Relaxed structures: In(101) on LaPO4(010) (monazite structure)

The metal film is strained to fit the substrate, and the learned potential PET-MAD placed it. DFT then relaxed the substrate's upper half and the film's two nearest planes, with the rest of the film rigid.

The strained film alone (36 In atoms), relaxed in r2SCAN+rVV10:
36
Lattice="-8.277 0 0 -0.5281 -10.4189 0 0 0 35.4451" pbc="T T F"
In -1.307 -8.107 21.729
In -3.719 -2.691 21.727
In -3.89 -9.703 21.801
In -6.581 -7.727 21.786
In -4.003 -6.087 21.781
In -1.166 -4.865 21.782
In -6.542 -4.006 21.807
In -6.209 -0.567 21.801
In -0.824 -1.521 21.854
In -2.189 -10.352 24.437
In -7.652 -9.345 24.39
In -7.466 -5.902 24.352
In -1.872 -3.4 24.439
In -7.289 -2.395 24.448
In -4.453 -1.187 24.444
In -4.827 -8.118 24.45
In -2.056 -6.863 24.452
In -4.675 -4.625 24.459
In -5.603 -9.859 27.001
In -2.785 -8.701 27.001
In -8.245 -7.544 27.001
In -5.427 -6.386 27.001
In -2.609 -5.228 27.001
In -8.069 -4.071 27.001
In -5.251 -2.913 27.001
In -2.433 -1.755 27.001
In -7.892 -0.598 27.001
In -0.886 -9.275 29.7
In -6.345 -8.117 29.7
In -3.527 -6.959 29.7
In -0.71 -5.802 29.7
In -6.169 -4.644 29.7
In -3.351 -3.486 29.7
In -0.534 -2.329 29.7
In -5.993 -1.171 29.7
In -3.175 -0.013 29.7

The substrate's slab alone (16 La, 64 O and 16 P atoms), relaxed in r2SCAN+rVV10:
96
Lattice="-8.277 0 0 -0.5281 -10.4189 0 0 0 35.4451" pbc="T T F"
O -1.736 -5.684 5.5
O -5.61 -0.474 5.5
O -7.62 -6.499 6.146
O -3.218 -1.29 6.146
P -0.849 -6.452 6.48
P -4.724 -1.242 6.48
La -7.26 -9.073 6.584
La -2.857 -3.864 6.584
O -1.267 -7.938 6.654
O -5.141 -2.728 6.654
O -4.782 -5.45 6.805
O -0.38 -0.24 6.805
O -5.122 -8.014 6.962
O -0.72 -2.805 6.962
La -3.034 -9.479 7.718
P -4.79 -6.699 7.71
La -6.908 -4.27 7.718
P -0.388 -1.489 7.71
O -0.927 -5.627 7.815
O -4.801 -0.417 7.815
O -3.403 -6.979 8.296
O -7.277 -1.769 8.296
O -5.848 -6.371 8.793
O -1.446 -1.162 8.793
O -7.438 -9.247 8.957
O -3.036 -4.038 8.957
O -1.579 -8.7 9.569
O -5.453 -3.491 9.569
O -4.081 -9.74 10.044
La -1.92 -6.073 10.035
O -7.956 -4.531 10.044
La -5.795 -0.864 10.035
P -8.402 -8.757 10.058
P -4 -3.548 10.058
O -8.059 -7.334 10.493
O -3.657 -2.124 10.493
O -3.864 -7.331 10.982
O -7.739 -2.122 10.982
O -8.297 -9.797 11.201
O -3.894 -4.588 11.201
P -4.237 -8.787 11.26
La -6.051 -6.144 11.271
P -8.111 -3.577 11.26
La -1.649 -0.934 11.271
O -5.743 -8.741 11.612
O -1.34 -3.531 11.612
O -3.351 -9.386 12.364
O -7.226 -4.177 12.364
O -1.58 -6.242 12.478
O -5.454 -1.033 12.478
O -7.465 -6.888 13.23
O -3.063 -1.678 13.23
La -7.158 -9.486 13.57
P -0.694 -6.842 13.581
O -4.912 -5.831 13.639
La -2.756 -4.276 13.57
P -4.569 -1.633 13.581
O -0.51 -0.622 13.639
O -1.067 -8.297 13.86
O -4.941 -3.088 13.86
O -5.151 -8.293 14.348
O -0.748 -3.084 14.348
La -3.012 -9.554 14.805
P -4.808 -6.87 14.781
O -0.85 -5.888 14.797
La -6.886 -4.345 14.805
P -0.405 -1.661 14.781
O -4.725 -0.678 14.797
O -3.353 -6.927 15.27
O -7.228 -1.718 15.27
O -5.77 -6.379 15.882
O -1.367 -1.17 15.882
O -7.366 -9.256 16.045
O -2.963 -4.046 16.045
O -1.532 -8.649 16.545
O -5.407 -3.439 16.545
O -4.007 -9.998 17.022
O -7.882 -4.789 17.022
P -8.421 -8.928 17.129
La -1.901 -6.148 17.121
P -4.018 -3.718 17.129
La -5.776 -0.939 17.121
O -8.089 -7.612 17.876
O -3.686 -2.402 17.876
O -8.428 -10.176 18.035
O -4.026 -4.966 18.035
O -3.667 -7.689 18.184
O -7.541 -2.48 18.184
La -5.95 -6.554 18.255
La -1.548 -1.345 18.255
P -4.085 -9.176 18.356
P -7.959 -3.967 18.356
O -5.591 -9.128 18.691
O -1.189 -3.918 18.691
O -3.201 -9.944 19.337
O -7.075 -4.735 19.337

The strained film alone (36 In atoms), relaxed in r2SCAN+rVV10:
36
Lattice="-8.277 0 0 -0.5281 -10.4189 0 0 0 35.4451" pbc="T T F"
In -7.444 -10.381 21.533
In -4.626 -9.223 21.533
In -1.809 -8.065 21.533
In -7.268 -6.908 21.533
In -4.45 -5.75 21.533
In -1.633 -4.592 21.533
In -7.092 -3.435 21.533
In -4.274 -2.277 21.533
In -1.457 -1.119 21.533
In -2.768 -9.926 24.158
In -8.228 -8.768 24.158
In -5.41 -7.61 24.158
In -2.592 -6.453 24.158
In -8.052 -5.295 24.158
In -5.234 -4.137 24.158
In -2.416 -2.98 24.158
In -7.875 -1.822 24.158
In -5.058 -0.664 24.158
In -6.245 -9.338 26.713
In -3.427 -8.181 26.713
In -0.609 -7.023 26.713
In -6.069 -5.865 26.713
In -3.251 -4.708 26.713
In -0.433 -3.55 26.713
In -5.893 -2.393 26.713
In -3.075 -1.235 26.713
In -0.257 -0.077 26.713
In -4.345 -9.912 29.412
In -1.527 -8.754 29.412
In -6.987 -7.596 29.412
In -4.169 -6.439 29.412
In -1.351 -5.281 29.412
In -6.811 -4.123 29.412
In -3.993 -2.966 29.412
In -1.175 -1.808 29.412
In -6.635 -0.651 29.412
